Relaxed point defects in Ti3Lu4O12 (P-1)

Each is one defect in a periodic cell, named by the atoms that it adds and removes. Nearby atoms may have rearranged, and its site needn't be the most stable one. Unless it was free, the lattice is the bulk crystal's, which may come from another functional.

Lu in place of one O atom (Lu21O59Ti15, charge +3), loosely relaxed in r2SCAN:
95
Lattice="-0.1399 -7.5922 5.9006 7.8811 -4.9863 -5.8642 10.9544 -1.1619 5.8437" pbc="T T T"
O 8.504 -5.121 -3.275
Ti 10.299 -5.594 -2.872
O 6.209 -6.075 -2.562
O 12.176 -5.952 -2.554
O 10.01 -7.574 -2.295
O 8.222 -9.454 -1.764
O 7.251 -3.089 -1.758
Lu 7.664 -5.192 -1.157
O 9.931 -5.172 -1.069
Lu 13.622 -5.099 -1.148
Ti 9.29 -8.274 -0.564
O 7.64 -7.306 -0.502
O 13.615 -7.237 -0.48
Ti 2.405 -2.07 -0.524
O 11.294 -8.861 -0.428
O 4.384 -2.443 -0.408
O 9.333 -9.975 0.432
O 2.432 -3.719 0.403
O 8.474 -3.745 0.371
O 6.956 -11.511 0.501
Ti 11.266 -10.532 0.547
O 6.053 -5.203 0.5
O 12.053 -5.183 0.49
Ti 4.444 -4.2 0.626
Ti 10.423 -4.196 0.574
O 3.783 -7.392 1.08
Lu 6.036 -7.354 1.117
O 9.747 -7.361 1.112
Lu 11.999 -7.296 1.15
O 15.764 -7.335 1.114
Lu 18.02 -7.18 1.145
O 2.779 -1.183 1.161
O 5.531 -2.991 1.743
O 6.383 -9.396 1.799
O 12.355 -9.339 1.777
O 11.527 -3.037 1.782
Lu 13.34 -4.275 2.13
Lu 7.361 -4.22 2.086
Lu 8.24 -10.558 2.173
Lu 1.482 -4.321 2.222
O 10.611 -11.248 2.298
Lu 14.187 -10.255 2.275
O 3.736 -4.85 2.315
O 15.673 -4.838 2.328
O 9.711 -4.918 2.396
O 13.51 -6.471 2.543
O 7.498 -6.413 2.502
Ti 3.293 -7.139 2.939
Ti 9.354 -6.811 2.916
Ti 15.353 -6.74 2.98
O 5.155 -7.43 3.259
O 11.136 -7.26 3.336
O 9.046 -8.957 3.503
O 2.977 -8.937 3.456
O 8.161 -2.635 3.54
O 14.992 -8.765 3.616
Lu 5.28 -9.592 3.687
Lu 11.279 -9.484 3.691
Lu 17.347 -9.416 3.663
Lu 4.429 -3.159 3.685
Lu 10.533 -3.208 3.694
O 6.256 -4.289 3.964
O 13.156 -10.662 4.094
O 12.317 -4.385 4.067
Lu 6.443 -6.249 4.413
Lu 12.7 -6.429 4.69
Lu 0.715 -6.506 4.76
O 14.938 -6.256 4.753
O 15.727 -12.847 4.93
O 2.994 -6.562 4.853
O 8.765 -6.501 4.885
Ti 8.373 -9.717 5.172
Ti 14.248 -9.504 5.328
O 11.753 -2.207 5.332
O 16.277 -10.113 5.4
O 12.607 -8.533 5.377
O 9.414 -3.735 5.442
Ti 7.371 -3.228 5.402
O 10.347 -10.148 5.483
O 7.281 -4.888 6.213
O 14.275 -11.18 6.305
O 11.097 -6.423 6.342
O 5.246 -6.586 6.352
Ti 9.627 -5.31 6.437
Ti 16.275 -11.699 6.464
Lu 7.573 -7.304 6.58
Lu 11.049 -8.59 7.043
O 8.832 -8.817 7.061
Lu 4.783 -8.59 7.12
O 10.638 -4.213 7.644
O 8.73 -6.02 7.994
O 6.617 -7.728 8.451
O 12.501 -7.684 8.453
Ti 8.332 -8.461 9.136
O 10.164 -8.567 9.251

Lu in place of one O atom (Lu21O59Ti15, charge +5), loosely relaxed in r2SCAN:
95
Lattice="-0.1399 -7.5922 5.9006 7.8811 -4.9863 -5.8642 10.9544 -1.1619 5.8437" pbc="T T T"
O 8.655 -5.299 -3.309
Ti 10.578 -5.396 -3.082
O 12.249 -6.032 -2.579
O 6.213 -6.044 -2.467
O 9.896 -7.545 -2.116
O 8.165 -9.51 -1.695
Lu 5.789 -4.182 -1.499
O 7.753 -3.345 -1.404
Lu 8.318 -5.566 -1.173
Lu 13.716 -5.14 -1.112
O 10.281 -4.904 -1.142
Ti 2.403 -1.955 -0.588
Ti 9.294 -8.423 -0.491
O 4.514 -2.668 -0.522
O 7.637 -7.426 -0.382
O 13.658 -7.272 -0.443
O 11.292 -8.852 -0.334
O 9.309 -10.057 0.534
O 6.195 -5.103 0.46
Ti 10.747 -4.016 0.485
O 2.425 -3.613 0.507
Ti 11.329 -10.513 0.595
O 12.231 -5.169 0.611
O 6.933 -11.54 0.662
Ti 4.225 -4.259 0.779
O 3.039 -1.003 0.991
O 15.806 -7.381 1.105
O 9.777 -7.28 1.067
Lu 18.048 -7.277 1.137
O 3.788 -7.359 1.173
Lu 12.032 -7.293 1.189
Lu 6.08 -7.232 1.194
O 12.435 -9.329 1.834
O 9.51 -4.367 1.766
O 5.397 -3.117 1.812
O 6.45 -9.305 1.96
Lu 7.354 -4.125 2.149
Lu 14.219 -10.619 2.189
Lu 13.458 -4.236 2.241
Lu 8.241 -10.658 2.298
Lu 1.306 -4.23 2.264
O 10.659 -11.18 2.395
O 3.572 -4.851 2.471
O 15.762 -4.683 2.471
O 13.562 -6.485 2.634
O 7.65 -6.29 2.65
Ti 15.219 -7.229 2.836
Ti 9.312 -7.154 2.87
Ti 3.266 -6.767 2.969
O 9.092 -8.917 3.304
O 11.124 -7.16 3.339
O 5.167 -7.026 3.284
O 15.021 -8.93 3.518
Lu 5.121 -9.086 3.647
O 2.965 -8.8 3.621
Lu 10.442 -3.162 3.591
O 8.136 -2.552 3.632
Lu 11.412 -9.456 3.753
Lu 17.308 -9.508 3.788
Lu 4.426 -3.171 3.79
O 6.316 -4.355 4.045
O 12.318 -4.335 4.083
O 13.187 -10.691 4.17
Lu 6.656 -6.37 4.743
Lu 0.671 -6.535 4.792
O 2.916 -6.414 4.815
Lu 12.639 -6.368 4.77
O 15.82 -12.629 4.882
O 14.903 -6.431 4.929
O 8.779 -7.074 5.062
O 6.538 -8.571 5.229
Ti 8.382 -9.004 5.301
Ti 7.392 -3.272 5.255
Ti 14.257 -9.532 5.436
O 12.639 -8.501 5.4
O 9.456 -3.969 5.363
O 11.719 -2.228 5.382
O 10.199 -9.938 5.488
O 16.264 -9.999 5.571
O 7.435 -4.972 6.286
O 14.324 -11.173 6.38
O 5.072 -6.526 6.395
O 11.036 -6.394 6.369
Ti 9.394 -5.489 6.494
Ti 16.315 -11.652 6.562
Lu 5.124 -8.67 7.021
O 8.598 -8.885 7.092
Lu 10.994 -8.512 7.082
O 11.597 -10.505 7.662
O 10.381 -4.314 7.71
O 8.685 -6.248 8.266
O 12.431 -7.587 8.445
O 6.519 -7.796 8.49
Ti 8.336 -8.086 8.971
O 10.163 -8.586 9.203

Lu in place of one O atom (Lu21O59Ti15, charge +2, atomic moments summing to 0.6 μB), loosely relaxed in r2SCAN:
95
Lattice="-0.1399 -7.5922 5.9006 7.8811 -4.9863 -5.8642 10.9544 -1.1619 5.8437" pbc="T T T"
O 8.553 -5.169 -3.323
Ti 10.431 -5.411 -3.004
O 12.189 -6.012 -2.579
O 6.227 -6.083 -2.52
O 9.938 -7.593 -2.265
O 8.186 -9.509 -1.746
Lu 7.944 -5.505 -1.219
Lu 13.65 -5.085 -1.154
O 10.08 -5.009 -1.175
Ti 9.32 -8.372 -0.619
Ti 2.4 -2.016 -0.59
O 13.661 -7.233 -0.513
O 4.462 -2.606 -0.49
O 11.316 -8.837 -0.438
O 7.652 -7.436 -0.44
Lu 6.567 -3.144 -0.169
O 6.176 -5.229 0.414
O 8.448 -3.87 0.369
O 2.354 -3.666 0.415
O 9.331 -10.008 0.481
O 12.046 -5.156 0.491
Ti 4.235 -4.453 0.52
Ti 10.404 -4.129 0.548
O 6.94 -11.534 0.56
Ti 11.31 -10.475 0.552
O 9.811 -7.26 0.976
O 2.918 -1.057 1.04
Lu 12.072 -7.287 1.115
O 15.79 -7.342 1.077
O 3.811 -7.227 1.074
Lu 6.061 -7.314 1.168
Lu 18.012 -7.258 1.156
O 12.414 -9.331 1.759
O 5.725 -2.99 1.795
O 6.406 -9.37 1.88
Lu 13.309 -4.245 2.134
Lu 8.204 -10.56 2.208
Lu 14.248 -10.544 2.18
O 15.621 -4.762 2.244
Lu 1.332 -4.266 2.193
Lu 7.547 -4.34 2.331
O 10.643 -11.208 2.366
O 9.731 -4.884 2.372
O 13.531 -6.434 2.526
O 3.664 -4.867 2.459
O 7.548 -6.483 2.617
Ti 9.392 -6.958 2.751
Ti 15.313 -6.976 2.919
Ti 3.347 -6.708 2.922
O 9.118 -8.837 3.235
O 11.18 -7.256 3.275
O 5.144 -7.241 3.284
Lu 4.999 -9.368 3.514
O 2.9 -8.893 3.545
O 15.012 -8.821 3.477
O 8.168 -2.586 3.624
Lu 11.398 -9.468 3.689
Lu 17.279 -9.477 3.724
Lu 4.507 -3.187 3.675
Lu 10.453 -3.168 3.701
O 12.28 -4.355 4.042
O 13.194 -10.645 4.08
O 6.292 -4.419 4.094
Lu 6.588 -6.452 4.728
O 14.817 -6.458 4.745
Lu 12.592 -6.386 4.69
Lu 0.698 -6.54 4.774
O 2.949 -6.433 4.799
O 15.739 -12.656 4.866
O 8.789 -6.852 4.939
Ti 8.623 -8.815 5.209
O 6.602 -8.649 5.291
Ti 7.404 -3.254 5.304
O 10.228 -9.95 5.436
Ti 14.26 -9.469 5.35
O 12.613 -8.507 5.386
O 9.424 -3.933 5.422
O 11.715 -2.236 5.382
O 16.234 -10.024 5.501
O 14.196 -11.073 6.321
O 7.416 -4.975 6.264
O 5.067 -6.507 6.38
O 11.004 -6.453 6.355
Ti 16.252 -11.732 6.468
Ti 9.374 -5.508 6.48
O 8.761 -8.638 7.098
Lu 11.045 -8.555 7.105
Lu 4.949 -8.539 7.123
O 11.327 -10.607 7.642
O 10.429 -4.321 7.674
O 8.657 -6.176 8.269
O 12.472 -7.622 8.436
O 6.5 -7.741 8.473
Ti 8.34 -8.109 8.884
O 10.163 -8.554 9.25

Lu in place of one O atom (Lu21O59Ti15, charge +4, atomic moments summing to 0.9 μB), loosely relaxed in r2SCAN:
95
Lattice="-0.1399 -7.5922 5.9006 7.8811 -4.9863 -5.8642 10.9544 -1.1619 5.8437" pbc="T T T"
O 8.628 -5.291 -3.273
Ti 10.55 -5.424 -3.057
O 12.243 -6.03 -2.566
O 6.204 -6.026 -2.452
O 9.919 -7.552 -2.134
O 8.171 -9.517 -1.71
Lu 5.767 -4.146 -1.438
O 7.753 -3.285 -1.413
Lu 8.264 -5.545 -1.112
Lu 13.721 -5.139 -1.111
O 10.25 -4.923 -1.114
O 4.489 -2.608 -0.559
Ti 2.41 -1.965 -0.599
Ti 9.303 -8.422 -0.509
O 7.647 -7.453 -0.401
O 13.665 -7.265 -0.431
O 11.3 -8.859 -0.334
O 6.442 -5.118 0.397
O 9.307 -10.05 0.53
Ti 10.752 -4.023 0.49
O 2.377 -3.631 0.471
Ti 11.313 -10.525 0.592
O 12.235 -5.175 0.612
O 6.937 -11.538 0.657
Ti 4.209 -4.235 0.757
O 3.01 -1.039 1.024
O 15.818 -7.375 1.112
O 9.778 -7.279 1.061
O 3.776 -7.372 1.174
Lu 12.038 -7.301 1.193
Lu 18.052 -7.273 1.157
Lu 6.084 -7.194 1.173
O 12.427 -9.334 1.843
O 9.531 -4.381 1.789
O 5.44 -3.123 1.814
O 6.462 -9.277 1.939
Lu 14.206 -10.624 2.198
Lu 13.47 -4.228 2.238
Lu 7.374 -4.121 2.177
Lu 8.235 -10.655 2.298
Lu 1.313 -4.237 2.252
O 10.637 -11.199 2.398
O 15.782 -4.66 2.46
O 13.571 -6.479 2.626
O 3.542 -4.839 2.561
O 7.654 -6.296 2.664
Ti 9.311 -7.155 2.874
Ti 15.227 -7.232 2.869
Ti 3.277 -6.698 2.953
O 9.098 -8.92 3.306
O 11.124 -7.16 3.332
O 5.172 -6.996 3.267
O 15.02 -8.95 3.509
Lu 5.108 -9.058 3.616
O 2.95 -8.807 3.611
Lu 10.455 -3.164 3.6
O 8.146 -2.535 3.653
Lu 11.403 -9.466 3.75
Lu 17.312 -9.51 3.776
Lu 4.443 -3.175 3.789
O 6.329 -4.352 4.065
O 12.309 -4.341 4.062
O 13.17 -10.701 4.171
Lu 0.673 -6.539 4.783
O 2.905 -6.443 4.841
Lu 6.656 -6.368 4.75
Lu 12.64 -6.373 4.759
O 15.829 -12.616 4.873
O 14.915 -6.47 4.887
O 8.778 -7.068 5.057
O 6.524 -8.561 5.226
Ti 8.362 -9.024 5.283
Ti 7.4 -3.268 5.277
Ti 14.258 -9.526 5.437
O 12.629 -8.505 5.391
O 9.449 -3.984 5.351
O 11.711 -2.23 5.383
O 10.188 -9.949 5.488
O 16.263 -9.98 5.565
O 7.43 -4.971 6.303
O 14.332 -11.183 6.369
O 5.066 -6.529 6.402
O 11.027 -6.409 6.361
Ti 9.394 -5.5 6.488
Ti 16.323 -11.634 6.565
Lu 5.1 -8.677 7.02
O 8.58 -8.914 7.088
Lu 10.986 -8.516 7.074
O 11.6 -10.504 7.654
O 10.378 -4.315 7.701
O 8.688 -6.26 8.255
O 12.423 -7.594 8.436
O 6.512 -7.804 8.491
Ti 8.331 -8.099 8.968
O 10.162 -8.589 9.194

Ti in place of one O atom (Lu20O59Ti16, charge +2), loosely relaxed in r2SCAN:
95
Lattice="-0.1399 -7.5922 5.9006 7.8811 -4.9863 -5.8642 10.9544 -1.1619 5.8437" pbc="T T T"
O 8.518 -5.158 -3.312
Ti 10.359 -5.582 -2.948
O 6.2 -6.061 -2.558
O 12.179 -5.972 -2.537
O 9.994 -7.555 -2.329
O 8.21 -9.448 -1.749
Lu 7.777 -5.287 -1.229
Lu 13.684 -5.097 -1.156
O 9.951 -5.096 -1.082
Ti 9.312 -8.294 -0.579
Ti 2.372 -2.03 -0.606
O 7.654 -7.31 -0.492
O 13.652 -7.251 -0.512
O 11.295 -8.804 -0.441
O 4.505 -2.634 -0.419
Ti 6.443 -3.08 -0.006
O 6.194 -5.104 0.45
O 2.393 -3.707 0.402
O 8.317 -3.572 0.356
O 6.953 -11.531 0.521
O 9.309 -9.973 0.452
O 12.069 -5.162 0.485
Ti 4.29 -4.382 0.463
Ti 11.288 -10.473 0.564
Ti 10.458 -4.19 0.57
O 9.76 -7.375 1.092
O 15.782 -7.331 1.057
Lu 18.013 -7.254 1.125
O 3.842 -7.234 1.063
O 2.874 -1.126 1.092
Lu 6.077 -7.319 1.155
Lu 12.013 -7.292 1.152
O 6.418 -9.37 1.846
O 12.394 -9.33 1.767
O 5.755 -2.914 1.815
Lu 8.221 -10.599 2.168
Lu 14.244 -10.505 2.166
O 15.651 -4.798 2.235
Lu 1.336 -4.262 2.175
Lu 13.343 -4.227 2.161
O 10.604 -11.231 2.338
O 9.714 -4.817 2.258
Lu 7.547 -4.343 2.316
O 3.727 -4.864 2.401
O 13.506 -6.427 2.539
O 7.541 -6.503 2.595
Ti 15.314 -6.937 2.856
Ti 3.405 -6.679 2.901
Ti 9.317 -7.097 2.951
O 5.167 -7.293 3.292
O 11.157 -7.32 3.306
O 8.993 -8.934 3.438
O 15.01 -8.802 3.474
Lu 5.13 -9.46 3.58
O 2.971 -8.993 3.612
O 8.16 -2.621 3.617
Lu 11.382 -9.531 3.699
Lu 17.304 -9.423 3.698
Lu 4.513 -3.179 3.685
Lu 10.441 -3.139 3.658
O 13.211 -10.653 4.081
O 6.293 -4.459 4.081
O 12.245 -4.374 4.056
Lu 0.709 -6.507 4.725
Lu 6.641 -6.504 4.738
Lu 12.6 -6.409 4.685
O 15.768 -12.651 4.827
O 8.874 -6.631 4.846
O 2.96 -6.425 4.787
O 14.854 -6.435 4.757
Ti 14.28 -9.47 5.328
Ti 8.455 -9.388 5.347
Ti 7.394 -3.263 5.266
O 11.73 -2.205 5.341
O 6.511 -8.716 5.378
O 12.633 -8.523 5.378
O 9.446 -3.886 5.419
O 10.319 -10.088 5.465
O 16.264 -10.019 5.472
O 14.236 -11.089 6.315
O 7.429 -4.964 6.264
Ti 16.267 -11.722 6.449
O 5.069 -6.472 6.367
O 11.034 -6.446 6.359
Ti 9.39 -5.491 6.389
O 8.767 -8.599 7.019
Lu 11.052 -8.561 7.053
Lu 4.904 -8.475 7.136
O 11.401 -10.593 7.668
O 10.461 -4.299 7.656
O 8.673 -6.164 8.264
O 12.511 -7.637 8.415
O 6.504 -7.711 8.452
Ti 8.36 -7.991 8.838
O 10.159 -8.528 9.196

Ti in place of one O atom (Lu20O59Ti16, charge +4, atomic moments summing to 1.8 μB), loosely relaxed in r2SCAN:
95
Lattice="-0.1399 -7.5922 5.9006 7.8811 -4.9863 -5.8642 10.9544 -1.1619 5.8437" pbc="T T T"
O 8.569 -5.095 -3.312
Ti 10.416 -5.351 -2.967
O 6.204 -5.994 -2.662
O 12.22 -5.896 -2.614
O 10.051 -7.623 -2.304
O 8.222 -9.463 -1.766
Lu 7.712 -5.151 -1.187
Lu 13.656 -5.001 -1.213
O 9.952 -5.101 -1.104
Ti 9.31 -8.282 -0.692
O 13.69 -7.144 -0.587
O 7.689 -7.273 -0.514
Ti 2.46 -2.035 -0.523
O 11.372 -8.814 -0.444
O 4.44 -2.458 -0.4
O 9.404 -9.973 0.406
O 12.08 -5.111 0.434
O 2.444 -3.669 0.415
O 8.441 -3.652 0.403
O 7.011 -11.503 0.491
O 6.094 -5.219 0.512
Ti 10.405 -4.161 0.538
Ti 11.333 -10.411 0.557
Ti 4.498 -4.192 0.65
O 9.834 -7.303 0.979
Lu 6.053 -7.369 1.129
O 3.792 -7.316 1.054
Lu 12.108 -7.208 1.064
Lu 18.129 -7.158 1.144
O 2.897 -1.01 1.084
O 15.293 -8.137 1.277
O 6.429 -9.409 1.791
O 12.318 -9.209 1.796
O 5.598 -2.994 1.762
O 11.493 -3.02 1.762
Lu 7.396 -4.276 2.148
Lu 13.34 -4.239 2.115
Lu 8.276 -10.503 2.16
Lu 14.291 -9.978 2.162
O 15.693 -4.883 2.247
Lu 1.503 -4.302 2.213
O 9.684 -4.912 2.331
O 3.783 -4.82 2.308
O 10.602 -11.132 2.405
Ti 9.384 -6.878 2.648
O 13.501 -6.417 2.558
O 7.522 -6.452 2.69
Ti 3.297 -7.144 2.93
Ti 15.303 -6.812 3.065
O 5.146 -7.561 3.153
O 11.095 -7.146 3.34
O 2.967 -8.93 3.483
O 9.031 -8.772 3.521
O 8.171 -2.647 3.506
Lu 4.442 -3.09 3.646
Lu 5.323 -9.676 3.667
Lu 11.327 -9.379 3.72
Lu 17.344 -9.351 3.715
Lu 10.516 -3.211 3.707
O 15.042 -8.657 3.779
O 13.259 -10.555 3.978
O 7.208 -10.673 4.109
O 6.244 -4.326 4.103
O 12.324 -4.345 4.063
Lu 6.153 -6.378 4.51
Lu 12.662 -6.367 4.71
Lu 0.767 -6.511 4.757
O 3.163 -6.463 4.773
O 14.938 -6.214 4.751
O 15.731 -12.939 5.016
Ti 8.345 -9.586 5.235
Ti 7.352 -3.285 5.27
O 10.281 -10.092 5.435
O 16.298 -10.104 5.436
Ti 14.261 -9.472 5.359
O 12.588 -8.496 5.39
O 6.763 -8.386 5.442
O 11.789 -2.198 5.351
O 9.378 -3.636 5.51
O 7.808 -5.61 5.736
O 14.269 -11.147 6.284
O 10.987 -6.408 6.299
Ti 16.3 -11.722 6.456
O 5.223 -6.373 6.521
Ti 9.573 -5.264 6.585
Ti 7.698 -7.23 6.828
O 8.848 -8.707 7.013
Lu 4.956 -8.561 7.058
Lu 11.062 -8.566 7.054
O 10.659 -4.184 7.727
O 8.585 -5.887 8.173
O 6.676 -7.759 8.402
O 12.517 -7.661 8.437
Ti 8.364 -8.421 9.155
O 10.201 -8.56 9.251

Ti in place of one O atom (Lu20O59Ti16, charge +6), loosely relaxed in r2SCAN:
95
Lattice="-0.1399 -7.5922 5.9006 7.8811 -4.9863 -5.8642 10.9544 -1.1619 5.8437" pbc="T T T"
O 8.536 -5.099 -3.319
Ti 10.373 -5.396 -2.949
O 6.2 -5.999 -2.69
O 12.203 -5.887 -2.622
O 10.021 -7.567 -2.335
O 8.216 -9.45 -1.783
Lu 7.679 -5.149 -1.19
Lu 13.588 -4.979 -1.213
O 9.924 -5.081 -1.09
O 3.994 -5.018 -1.076
O 15.771 -5.789 -0.754
Ti 9.258 -8.236 -0.723
O 7.627 -7.264 -0.557
O 13.482 -7.091 -0.543
Ti 2.469 -2.038 -0.508
O 11.255 -8.763 -0.449
O 4.444 -2.439 -0.366
O 9.325 -9.949 0.405
O 2.47 -3.674 0.427
O 8.405 -3.62 0.399
O 6.968 -11.51 0.462
Ti 11.159 -10.361 0.543
O 6.072 -5.203 0.513
O 12.045 -5.08 0.457
Ti 10.397 -4.147 0.57
Ti 4.495 -4.17 0.676
O 9.723 -7.339 1.041
O 3.813 -7.402 1.083
Lu 6.052 -7.366 1.104
Lu 11.975 -7.178 1.124
Lu 18.124 -7.181 1.124
O 2.873 -1.028 1.096
O 15.32 -8.029 1.221
O 12.246 -9.23 1.749
O 6.371 -9.417 1.798
O 5.586 -2.968 1.806
Lu 7.379 -4.274 2.146
Lu 13.358 -4.23 2.114
Lu 8.249 -10.523 2.171
Lu 14.232 -9.777 2.161
Lu 1.506 -4.306 2.207
O 9.699 -4.916 2.306
O 15.676 -4.865 2.31
O 3.8 -4.844 2.345
O 10.564 -11.147 2.379
O 13.502 -6.448 2.548
O 7.495 -6.432 2.593
Ti 9.34 -6.894 2.721
Ti 3.348 -7.131 2.905
Ti 15.324 -6.701 3.085
O 5.186 -7.479 3.218
O 11.083 -7.176 3.355
O 8.274 -2.683 3.374
O 3.01 -8.91 3.488
O 8.988 -8.81 3.526
Lu 5.307 -9.61 3.714
Lu 11.291 -9.405 3.725
Lu 17.323 -9.346 3.652
Lu 10.561 -3.243 3.7
Lu 4.424 -3.106 3.677
O 15.079 -8.633 3.823
O 13.255 -10.535 3.953
O 7.193 -10.664 4.107
O 12.358 -4.361 4.064
O 6.422 -4.218 4.271
Lu 6.349 -6.304 4.469
Lu 12.688 -6.391 4.701
Lu 0.771 -6.516 4.754
O 3.201 -6.491 4.922
Ti 8.316 -9.623 5.233
Ti 14.252 -9.502 5.324
Ti 7.305 -2.814 5.287
O 11.78 -2.204 5.34
O 16.329 -10.228 5.357
O 12.609 -8.523 5.401
O 8.389 -6.315 5.361
O 10.242 -10.034 5.485
O 6.757 -8.469 5.506
O 9.337 -3.697 5.457
O 14.307 -11.216 6.242
O 11.081 -6.395 6.33
Ti 9.639 -5.257 6.422
Ti 16.312 -11.718 6.495
O 5.757 -6.389 6.588
Ti 7.599 -7.227 6.837
O 8.821 -8.573 7.066
Lu 4.922 -8.542 7.075
Lu 11.083 -8.541 7.063
O 11.367 -10.585 7.672
O 10.64 -4.213 7.675
O 8.452 -5.766 7.882
O 6.767 -7.78 8.522
O 12.551 -7.662 8.487
Ti 8.375 -8.526 9.219
O 10.194 -8.535 9.266

Ti in place of one O atom (Lu20O59Ti16, charge +3, atomic moments summing to 0.5 μB), loosely relaxed in r2SCAN:
95
Lattice="-0.1399 -7.5922 5.9006 7.8811 -4.9863 -5.8642 10.9544 -1.1619 5.8437" pbc="T T T"
O 8.5 -5.125 -3.283
Ti 10.347 -5.59 -2.929
O 6.191 -6.053 -2.544
O 12.176 -5.971 -2.538
O 9.976 -7.542 -2.322
O 8.211 -9.446 -1.741
Lu 7.77 -5.323 -1.204
Lu 13.687 -5.103 -1.153
O 9.955 -5.098 -1.08
Ti 9.318 -8.3 -0.582
Ti 2.351 -2.039 -0.599
O 11.297 -8.797 -0.453
O 7.655 -7.313 -0.48
O 13.66 -7.26 -0.514
O 4.477 -2.645 -0.406
Ti 6.377 -3.082 0.045
O 8.28 -3.548 0.24
O 9.328 -9.996 0.43
Ti 4.239 -4.434 0.431
O 2.37 -3.728 0.39
O 6.951 -11.521 0.519
O 12.086 -5.165 0.481
O 6.182 -5.1 0.474
Ti 11.303 -10.473 0.555
Ti 10.505 -4.174 0.559
O 15.792 -7.331 1.048
O 9.743 -7.417 1.11
O 3.842 -7.21 1.055
Lu 18.012 -7.246 1.13
O 2.851 -1.15 1.107
Lu 6.078 -7.32 1.169
Lu 12 -7.295 1.152
O 12.397 -9.336 1.758
O 5.836 -2.853 1.824
O 6.428 -9.376 1.89
Lu 8.253 -10.598 2.116
Lu 14.252 -10.514 2.161
O 9.716 -4.757 2.191
Lu 1.326 -4.244 2.174
Lu 13.353 -4.235 2.163
O 10.619 -11.242 2.321
O 15.652 -4.777 2.251
Lu 7.571 -4.336 2.296
O 3.734 -4.837 2.396
O 13.502 -6.441 2.53
O 7.56 -6.496 2.592
Ti 15.3 -6.979 2.847
Ti 3.411 -6.65 2.897
Ti 9.29 -7.178 2.975
O 5.165 -7.278 3.282
O 11.136 -7.347 3.305
O 8.959 -8.99 3.472
O 15.017 -8.816 3.468
Lu 5.069 -9.427 3.584
O 2.946 -8.978 3.622
Lu 10.446 -3.134 3.647
O 8.173 -2.617 3.615
Lu 11.395 -9.559 3.702
Lu 17.3 -9.429 3.711
Lu 4.529 -3.175 3.69
O 12.239 -4.377 4.049
O 13.22 -10.662 4.078
O 6.309 -4.457 4.054
Lu 0.72 -6.516 4.71
Lu 6.644 -6.493 4.722
O 14.832 -6.463 4.732
Lu 12.574 -6.417 4.672
O 15.772 -12.641 4.837
O 2.977 -6.421 4.777
O 8.866 -6.673 4.852
Ti 14.284 -9.473 5.337
O 6.516 -8.776 5.283
Ti 7.404 -3.264 5.257
O 11.72 -2.204 5.346
Ti 8.473 -9.327 5.446
O 12.64 -8.528 5.372
O 9.457 -3.901 5.407
O 10.317 -10.062 5.482
O 16.276 -10.016 5.499
O 14.243 -11.087 6.318
O 7.433 -4.969 6.254
O 5.084 -6.483 6.353
O 11.028 -6.439 6.356
Ti 9.391 -5.488 6.389
Ti 16.277 -11.707 6.486
O 8.796 -8.534 7.016
Lu 4.875 -8.456 7.146
Lu 11.089 -8.545 7.059
O 11.436 -10.58 7.662
O 10.445 -4.294 7.662
O 8.666 -6.16 8.292
O 6.516 -7.723 8.447
O 12.519 -7.609 8.418
Ti 8.36 -7.964 8.906
O 10.162 -8.528 9.187

Ti in place of one O atom (Lu20O59Ti16, charge +5, atomic moments summing to 0.9 μB), loosely relaxed in r2SCAN:
95
Lattice="-0.1399 -7.5922 5.9006 7.8811 -4.9863 -5.8642 10.9544 -1.1619 5.8437" pbc="T T T"
O 8.529 -5.104 -3.328
Ti 10.368 -5.39 -2.952
O 6.201 -5.993 -2.671
O 12.173 -5.915 -2.609
O 10.018 -7.59 -2.321
O 8.213 -9.458 -1.774
Lu 7.682 -5.151 -1.184
Lu 13.598 -4.988 -1.231
O 9.925 -5.092 -1.095
O 3.983 -5.022 -1.077
O 15.771 -5.768 -0.764
Ti 9.261 -8.25 -0.71
O 7.629 -7.271 -0.547
O 13.486 -7.097 -0.536
Ti 2.463 -2.037 -0.505
O 11.264 -8.772 -0.441
O 4.434 -2.448 -0.367
O 9.344 -9.96 0.413
O 2.459 -3.67 0.432
O 8.412 -3.65 0.396
O 6.968 -11.508 0.468
Ti 11.196 -10.376 0.546
O 6.069 -5.202 0.513
O 12.045 -5.077 0.456
Ti 10.392 -4.147 0.564
Ti 4.494 -4.174 0.675
O 9.726 -7.335 1.045
O 3.822 -7.405 1.082
Lu 6.057 -7.362 1.115
Lu 11.972 -7.171 1.119
Lu 18.089 -7.186 1.125
O 2.868 -1.015 1.085
O 15.374 -7.982 1.219
O 6.364 -9.418 1.798
O 12.253 -9.211 1.757
O 5.577 -2.975 1.805
Lu 14.251 -9.76 2.135
Lu 13.354 -4.224 2.118
Lu 8.241 -10.523 2.169
Lu 1.496 -4.309 2.21
Lu 7.387 -4.255 2.166
O 3.794 -4.852 2.343
O 9.705 -4.914 2.32
O 15.673 -4.864 2.312
O 10.577 -11.15 2.386
O 13.498 -6.445 2.547
O 7.502 -6.425 2.587
Ti 9.342 -6.884 2.728
Ti 3.358 -7.12 2.911
Ti 15.326 -6.694 3.076
O 5.2 -7.461 3.231
O 11.086 -7.174 3.362
O 8.271 -2.659 3.386
O 3.014 -8.903 3.49
O 8.99 -8.807 3.524
Lu 5.318 -9.598 3.73
Lu 11.301 -9.4 3.72
Lu 17.326 -9.344 3.656
Lu 10.536 -3.21 3.696
Lu 4.434 -3.121 3.682
O 15.083 -8.63 3.815
O 13.27 -10.529 3.936
O 7.192 -10.676 4.104
O 12.344 -4.352 4.063
O 6.434 -4.224 4.284
Lu 6.402 -6.322 4.512
Lu 12.683 -6.382 4.704
Lu 0.773 -6.521 4.755
O 3.192 -6.488 4.909
Ti 8.318 -9.615 5.24
Ti 14.256 -9.5 5.317
Ti 7.335 -2.776 5.257
O 11.763 -2.204 5.344
O 16.324 -10.234 5.355
O 12.611 -8.519 5.398
O 8.438 -6.325 5.351
O 10.26 -10.057 5.464
O 6.733 -8.496 5.503
O 9.34 -3.708 5.456
O 14.294 -11.212 6.24
O 11.09 -6.402 6.345
Ti 9.631 -5.274 6.417
Ti 16.298 -11.731 6.483
O 5.691 -6.357 6.586
Ti 7.601 -7.243 6.89
O 8.806 -8.679 7.024
Lu 4.925 -8.535 7.08
Lu 11.068 -8.546 7.063
O 11.366 -10.585 7.671
O 10.641 -4.205 7.681
O 8.465 -5.761 7.91
O 6.656 -7.823 8.518
O 12.559 -7.666 8.48
Ti 8.367 -8.454 9.123
O 10.208 -8.499 9.245
